Relaxed point defects in Nd6Y6B5I49 (C2)

Each is one defect in a periodic cell, named by the atoms that it adds and removes. Nearby atoms may have rearranged, and its site needn't be the most stable one. Unless it was free, the lattice is the bulk crystal's, which may come from another functional.

One B vacancy (B14I147Nd18Y18, net moment 1 μB), relaxed in r2SCAN:
197
Lattice="-6.711 -11.6107 -0.0257 0 23.2214 0 1.4895 0 -60.972" pbc="T T T"
I -5.175 -6.605 -57.308
I -2.89 -2.453 -57.294
I -5.175 1.136 -57.308
I -0.919 1.32 -57.287
I -2.889 5.288 -57.294
I -5.175 8.876 -57.308
I -0.919 9.061 -57.287
I -2.89 13.028 -57.294
I -0.919 16.801 -57.287
Y -3.003 0.004 -55.509
Nd -0.762 3.874 -55.491
Y -3.003 7.744 -55.509
Nd -0.762 11.614 -55.491
Y -3.003 15.485 -55.509
Nd -0.762 19.354 -55.491
I -5.183 -8.893 -53.725
I -2.936 -5.268 -53.737
I -0.91 -1.292 -53.721
I -5.183 -1.152 -53.725
I -2.936 2.473 -53.737
I -0.91 6.449 -53.721
I -5.183 6.588 -53.725
I -2.936 10.213 -53.737
I -0.91 14.189 -53.721
I -5.186 -4.042 -49.996
I -2.939 0.072 -49.967
I -5.186 3.698 -49.996
I -0.913 3.839 -49.968
I -2.939 7.813 -49.967
I -5.186 11.439 -49.996
I -0.913 11.579 -49.968
I -2.939 15.554 -49.967
I -0.913 19.32 -49.968
Y -3.019 -5.198 -48.197
Nd -0.778 -1.327 -48.195
Y -3.019 2.542 -48.197
Nd -0.778 6.413 -48.195
Y -3.019 10.283 -48.197
Nd -0.778 14.154 -48.195
I -5.204 -6.33 -46.414
I -2.919 -2.743 -46.409
I -0.948 1.227 -46.402
I -5.204 1.41 -46.414
I -2.919 4.997 -46.41
I -0.948 8.968 -46.402
I -5.204 9.151 -46.413
I -2.919 12.738 -46.409
I -0.948 16.708 -46.402
B -5.262 -9.067 -42.726
I -5.314 -3.451 -42.728
B -5.258 -1.327 -42.726
I -3.391 -0.314 -42.724
I -0.361 3.654 -42.705
I -5.311 4.282 -42.727
B -5.254 6.405 -42.726
I -3.387 7.418 -42.723
I -0.358 11.393 -42.7
I -5.319 12.031 -42.726
I -3.395 15.166 -42.723
I -0.354 19.127 -42.704
I -5.197 -6.351 -39.033
I -2.911 -2.747 -39.035
I -0.939 1.234 -39.009
I -5.19 1.396 -39.028
I -2.92 4.994 -39.015
I -0.936 8.96 -39.008
I -5.189 9.136 -39.042
I -2.909 12.734 -39.029
I -0.936 16.702 -39.014
Y -3.025 -5.198 -37.244
Nd -0.776 -1.335 -37.235
Y -3.025 2.542 -37.225
Nd -0.78 6.4 -37.218
Y -3.024 10.283 -37.238
Nd -0.781 14.143 -37.222
I -5.204 -4.054 -35.463
I -2.945 0.065 -35.461
I -2.946 7.817 -35.459
I -5.208 11.43 -35.466
I -2.938 15.564 -35.457
I -5.211 3.671 -35.443
I -0.957 3.848 -35.417
I -0.954 11.587 -35.43
I -0.951 19.331 -35.447
I -4.948 -8.866 -32.062
I -5.08 6.58 -32.137
I -4.903 -1.25 -32.031
I -0.764 0.25 -31.563
I -0.802 6.647 -31.516
I -0.973 14.458 -31.174
B 0.745 1.494 -30.486
B 0.745 7.674 -30.486
B 0.745 9.325 -30.486
B 0.745 15.505 -30.486
B 0.745 17.156 -30.486
I -4.249 2.847 -29.824
I -4.42 -4.963 -29.481
I -4.458 11.861 -29.435
I -0.319 10.36 -28.967
I -0.274 2.744 -28.936
I -0.142 18.191 -28.861
I -4.265 -7.763 -25.581
I -4.267 -0.024 -25.568
I -4.271 7.721 -25.551
I -0.01 15.282 -25.555
I -2.276 -3.794 -25.539
I -0.014 -0.181 -25.531
I -2.284 3.953 -25.541
I -0.018 7.557 -25.535
I -2.277 11.675 -25.536
Nd -4.442 -5.211 -23.779
Y -2.197 -1.327 -23.76
Nd -4.44 2.532 -23.776
Y -2.197 6.413 -23.753
Nd -4.446 10.276 -23.763
Y -2.196 14.153 -23.772
I -4.285 -2.651 -21.989
I -2.312 1.123 -21.969
I -4.286 5.091 -21.984
I -0.025 5.26 -21.965
I -2.31 8.864 -21.962
I -4.283 12.845 -21.989
I -0.031 13.006 -21.97
I -2.301 16.605 -21.983
I -0.033 20.747 -21.956
I -4.86 -7.957 -18.293
I -4.864 -0.218 -18.298
I 0.097 0.42 -18.272
B 0.041 2.543 -18.271
I -1.827 3.556 -18.275
I -4.868 7.516 -18.293
I 0.092 8.16 -18.27
B 0.037 10.283 -18.272
I -1.83 11.296 -18.274
I 0.089 15.893 -18.271
B 0.033 18.016 -18.271
I -1.834 19.028 -18.275
I -4.274 -2.643 -14.596
I -2.303 1.127 -14.588
I -4.274 5.097 -14.596
I -0.018 5.281 -14.584
I -2.303 8.868 -14.588
I -4.274 12.838 -14.596
I -0.018 13.021 -14.584
I -2.302 16.608 -14.588
I -0.018 20.761 -14.585
Nd -4.444 -5.198 -12.802
Y -2.203 -1.328 -12.801
Nd -4.443 2.543 -12.802
Y -2.203 6.413 -12.801
Nd -4.444 10.283 -12.803
Y -2.203 14.153 -12.8
I -4.308 -7.772 -11.03
I -2.283 -3.797 -11.031
I -0.036 -0.172 -11.002
I -4.308 -0.032 -11.03
I -2.283 3.943 -11.031
I -0.036 7.569 -11.002
I -4.309 7.709 -11.03
I -2.283 11.683 -11.03
I -0.035 15.309 -11.001
I -4.311 -5.162 -7.276
I -2.285 -1.398 -7.261
I -4.311 2.579 -7.276
I -0.039 2.718 -7.273
I -2.285 6.343 -7.261
I -4.311 10.319 -7.276
I -0.039 10.458 -7.273
I -2.285 14.083 -7.261
I -0.039 18.199 -7.272
Nd -4.459 -7.737 -5.507
Y -2.219 -3.867 -5.489
Nd -4.459 0.003 -5.507
Y -2.218 3.874 -5.489
Nd -4.459 7.744 -5.507
Y -2.218 11.614 -5.489
I -4.303 -2.55 -3.711
I -2.332 1.417 -3.704
I -0.046 5.006 -3.69
I -4.303 5.19 -3.71
I -2.332 9.158 -3.704
I -0.046 12.747 -3.69
I -4.303 12.931 -3.711
I -2.332 16.898 -3.704
I -0.046 20.487 -3.69
I -4.872 -4.928 -0.019
I -1.839 -1.059 -0.007
B 0 0.003 0
I 0 2.127 0
I -4.872 2.809 -0.019
I -1.839 6.682 -0.007
B 0 7.744 0
I 0 9.868 0
I -4.872 10.552 -0.019
I -1.839 14.419 -0.006
B 0 15.481 0
I 0 17.605 0
